Relaxed surfaces of Ag (P4132)

Miller indices refer to the conventional cell with roughly a = 7.0 Å. A slab's termination, or an adsorbate's site, needn't be the most stable one. Unless it was free, the lattice is the bulk crystal's, which may come from another functional.

A (221) slab (Ag100), relaxed in r2SCAN+rVV10 with the first 36 atoms held:
100
Lattice="9.9504 0 0 4.9752 14.9256 0 0 0 25.7682" pbc="T T F"
Ag 0.367 0.047 10.852
Ag 9.389 11.154 11.211
Ag 5.71 7.877 11.371
Ag 9.389 4.601 11.532
Ag 5.342 0.782 11.891
Ag 14.049 12.655 12.131
Ag 4.975 5.162 12.327
Ag 2.488 1.391 12.44
Ag 2.12 4.343 12.371
Ag 3.049 7.008 12.383
Ag 11.194 9.366 12.438
Ag 6.728 11.194 12.544
Ag 8.339 13.634 12.477
Ag 7.463 6.072 12.648
Ag 8.339 8.754 12.611
Ag 8.024 0.455 12.705
Ag 7.096 3.119 12.717
Ag 11.194 13.022 12.65
Ag 9.95 2.3 12.762
Ag 4.099 9.733 12.957
Ag 10.318 6.681 13.198
Ag 4.414 2.862 13.556
Ag 5.71 14.511 13.717
Ag 9.389 11.234 13.878
Ag 5.342 7.415 14.236
Ag 9.074 4.363 14.476
Ag 12.071 10.977 14.716
Ag 4.975 11.796 14.672
Ag 13 13.642 14.729
Ag 6.219 1.074 14.783
Ag 3.364 5.342 14.822
Ag 12.438 8.024 14.785
Ag 1.753 2.902 14.889
Ag 3.364 0.462 14.957
Ag 6.219 4.73 14.995
Ag 7.463 12.706 14.993
Ag 10.219 2.375 7.57
Ag 8.005 8.765 7.623
Ag 8.933 14.186 7.629
Ag 7.414 3.04 7.695
Ag 9.993 6.915 7.724
Ag 3.048 2.042 7.824
Ag 8.306 0.383 7.884
Ag 6.981 6.087 7.932
Ag 2.694 7.496 7.915
Ag 6.225 11 7.87
Ag 4.911 4.078 8.011
Ag 11.585 12.885 7.957
Ag 6.183 14.727 8.042
Ag 13.196 10.35 8.056
Ag 2.113 4.693 8.212
Ag 9.061 11.416 8.313
Ag 5.337 8.356 8.523
Ag 9.295 4.601 8.845
Ag 4.341 12.844 8.818
Ag 5.681 1.221 8.933
Ag 10.405 9.162 9.385
Ag 4.17 6.03 9.797
Ag 3.06 0.46 10.024
Ag 7.024 12.701 10.026
Ag 7.459 9.693 10.088
Ag 9.941 13.496 10.084
Ag 1.262 2.767 10.156
Ag 6.714 4.509 10.215
Ag 8.398 7.065 10.185
Ag 8.337 2.12 10.256
Ag 11.203 6.418 10.32
Ag 3.059 8.719 10.336
Ag 12.5 14.302 10.316
Ag 4.945 10.669 10.414
Ag 12.067 11.407 10.424
Ag 4.117 3.104 10.565
Ag 9.942 8.902 15.042
Ag 7.067 9.707 15.004
Ag 7.999 7.02 15.102
Ag 9.102 1.415 15.319
Ag 10.287 13.339 15.424
Ag 4.377 9.503 15.927
Ag 10.646 6.24 16.152
Ag 4.406 2.866 16.282
Ag 5.375 14.006 16.599
Ag 9.003 10.925 16.782
Ag 7.153 2.727 16.982
Ag 9.931 3.572 17.005
Ag 6.197 7.836 17.188
Ag 11.587 9.646 17.243
Ag 13.362 11.944 17.158
Ag 12.482 14.671 17.176
Ag 2.122 1.408 17.279
Ag 7.973 5.47 17.314
Ag 3.297 7.187 17.289
Ag 6.208 11.253 17.27
Ag 4.93 0.476 17.416
Ag 2.506 4.471 17.378
Ag 5.228 5.201 17.525
Ag 8.988 8.181 17.51
Ag 7.996 13.49 17.564
Ag 10.788 12.597 18.028
Ag 9.485 1.217 18.213
Ag 4.229 9.559 18.584

A (311) slab (Ag100), relaxed in r2SCAN+rVV10 with the first 35 atoms held:
100
Lattice="9.9504 0 0 4.9752 16.5009 0 0 0 24.7695" pbc="T T F"
Ag 8.339 1.014 10.574
Ag 9.95 14.662 10.812
Ag 6.728 11.251 11.008
Ag 9.95 7.839 11.205
Ag 3.364 4.986 11.443
Ag 10.318 2.889 11.635
Ag 12.438 15.073 11.684
Ag 6.219 5.539 11.756
Ag 7.096 8.447 11.756
Ag 4.099 12.572 11.756
Ag 3.049 2.081 11.975
Ag 9.389 10.331 11.975
Ag 5.71 0.75 12.069
Ag 4.414 7.67 12.163
Ag 8.024 15.92 12.163
Ag 9.074 5.429 12.382
Ag 12.071 9.554 12.382
Ag 11.194 12.461 12.382
Ag 7.463 2.928 12.454
Ag 5.342 15.111 12.504
Ag 8.339 13.015 12.695
Ag 4.975 10.162 12.933
Ag 11.704 6.75 13.13
Ag 4.975 3.339 13.327
Ag 8.339 0.486 13.564
Ag 7.463 10.573 13.806
Ag 10.318 14.89 13.756
Ag 1.244 1.039 13.877
Ag 2.12 3.947 13.877
Ag 9.074 8.072 13.877
Ag 4.414 5.831 14.096
Ag 13 14.081 14.096
Ag 5.71 12.751 14.191
Ag 9.389 3.17 14.285
Ag 13 11.42 14.285
Ag 7.333 7.552 7.443
Ag 13.21 13.896 7.401
Ag 10.538 12.532 7.569
Ag 6.126 14.574 7.632
Ag 4.438 2.751 7.713
Ag 8.957 5.125 7.685
Ag 12.959 11.068 7.704
Ag 9.142 0.106 7.751
Ag 2.14 0.718 7.751
Ag 3.269 8.341 7.874
Ag 7.589 12.094 7.956
Ag 5.784 9.81 8.1
Ag 8.871 14.723 8.201
Ag 7.061 2.045 8.27
Ag 6.171 4.932 8.279
Ag 10.309 7.579 8.341
Ag 9.932 2.568 8.558
Ag 3.421 5.453 8.574
Ag 11.616 15.773 8.869
Ag 5.049 12.325 9.028
Ag 8.338 9.526 9.274
Ag 2.456 3.011 9.51
Ag 5.338 7.377 9.527
Ag 4.21 0.64 9.625
Ag 11.159 10.029 9.588
Ag 12.127 12.877 9.771
Ag 14.339 14.859 9.835
Ag 10.725 5.215 9.948
Ag 8.005 6.611 9.855
Ag 9.321 12.166 10.014
Ag 8.114 3.909 10.062
Ag 2.489 7.459 10.288
Ag 4.022 9.977 10.283
Ag 7.049 14.022 10.319
Ag 1.205 0.468 10.354
Ag 5.337 3.142 10.393
Ag 7.176 5.122 14.39
Ag 4.127 0.889 14.49
Ag 6.224 7.969 14.56
Ag 10.347 10.604 14.582
Ag 7.435 14.957 14.575
Ag 3.37 8.457 14.835
Ag 10.075 5.69 15.129
Ag 6.689 2.276 15.243
Ag 4.887 15.479 15.511
Ag 8.406 12.475 15.601
Ag 5.353 10.408 15.806
Ag 11.202 13.067 15.919
Ag 11.942 15.981 15.905
Ag 3.973 3.413 15.97
Ag 2.645 5.96 16.16
Ag 10.752 8.261 16.173
Ag 8.06 9.58 16.23
Ag 9.127 1.408 16.396
Ag 2.145 0.59 16.544
Ag 1.216 3.344 16.477
Ag 8.048 6.899 16.461
Ag 4.066 12.908 16.512
Ag 5.575 5.622 16.586
Ag 9.314 15.023 16.555
Ag 8.279 4.103 16.751
Ag 12.611 10.381 16.753
Ag 6.636 14.04 17.044
Ag 4.982 1.131 17.122
Ag 10.043 11.016 17.366

A (211) slab (Ag80), relaxed in r2SCAN+rVV10 with the first 29 atoms held:
80
Lattice="9.9504 0 0 0 12.1867 0 0 0 25.6082" pbc="T T F"
Ag 3.364 10.663 10.639
Ag 8.339 2.539 10.803
Ag 7.096 7.201 10.933
Ag 1.244 3.138 11.015
Ag 9.389 5.307 11.045
Ag 5.342 0.508 11.357
Ag 0 7.895 11.37
Ag 4.099 3.138 11.651
Ag 8.024 11.957 11.833
Ag 2.488 0.688 12.157
Ag 6.728 4.57 12.157
Ag 2.488 8.452 12.157
Ag 0.734 10.663 12.157
Ag 8.024 9.369 12.481
Ag 4.099 6.002 12.663
Ag 0 1.245 12.945
Ag 5.342 8.632 12.957
Ag 9.389 3.833 13.269
Ag 1.244 6.002 13.299
Ag 7.096 1.939 13.381
Ag 8.339 6.601 13.511
Ag 3.364 10.663 13.676
Ag 2.12 3.138 13.805
Ag 4.414 1.245 13.918
Ag 6.219 11.263 13.888
Ag 4.975 3.833 14.242
Ag 0.367 8.632 14.229
Ag 9.074 11.263 14.524
Ag 3.049 7.895 14.705
Ag 0.028 9.365 7.262
Ag 5.378 4.623 7.405
Ag 9.379 12.013 7.481
Ag 7.151 9.921 7.819
Ag 1.134 1.981 7.911
Ag 8.374 2.512 7.953
Ag 4.203 9.268 7.976
Ag 3.379 6.556 8.05
Ag 6.215 7.273 8.205
Ag 2.039 11.248 8.196
Ag 0.391 4.642 8.521
Ag 4.942 11.798 8.456
Ag 3.044 3.851 8.769
Ag 9.053 7.256 8.788
Ag 7.558 4.875 9.07
Ag 7.407 0.272 9.254
Ag 5.756 2.552 9.305
Ag 1.758 8.584 9.278
Ag 3.17 1.273 9.602
Ag 9.114 10.084 9.807
Ag 0.367 0.483 10.149
Ag 5.011 5.27 10.089
Ag 4.408 7.918 10.367
Ag 2.138 5.962 10.534
Ag 6.201 10.062 10.476
Ag 5.731 6.636 15.019
Ag 7.54 8.835 15.044
Ag 1.775 0.517 15.077
Ag 7.47 4.381 15.066
Ag 3.058 5.297 15.392
Ag 9.012 1.892 15.498
Ag 4.978 9.443 15.684
Ag 0.379 4.558 15.811
Ag 6.203 2.041 16.178
Ag 4.491 12.047 16.234
Ag 2.056 10.02 16.318
Ag 3.375 2.552 16.432
Ag 8.371 6.562 16.531
Ag 1.198 7.135 16.658
Ag 7.133 11.167 16.737
Ag 5.356 4.671 17.044
Ag 9.337 9.198 17.034
Ag 9.929 11.858 17.113
Ag 3.984 7.238 17.346
Ag 0.786 2.399 17.636
Ag 8.237 3.929 17.616
Ag 6.575 8.393 17.663
Ag 2.356 4.771 17.918
Ag 2.5 0.208 17.98
Ag 7.998 1.268 18.109
Ag 4.225 10.044 18.197
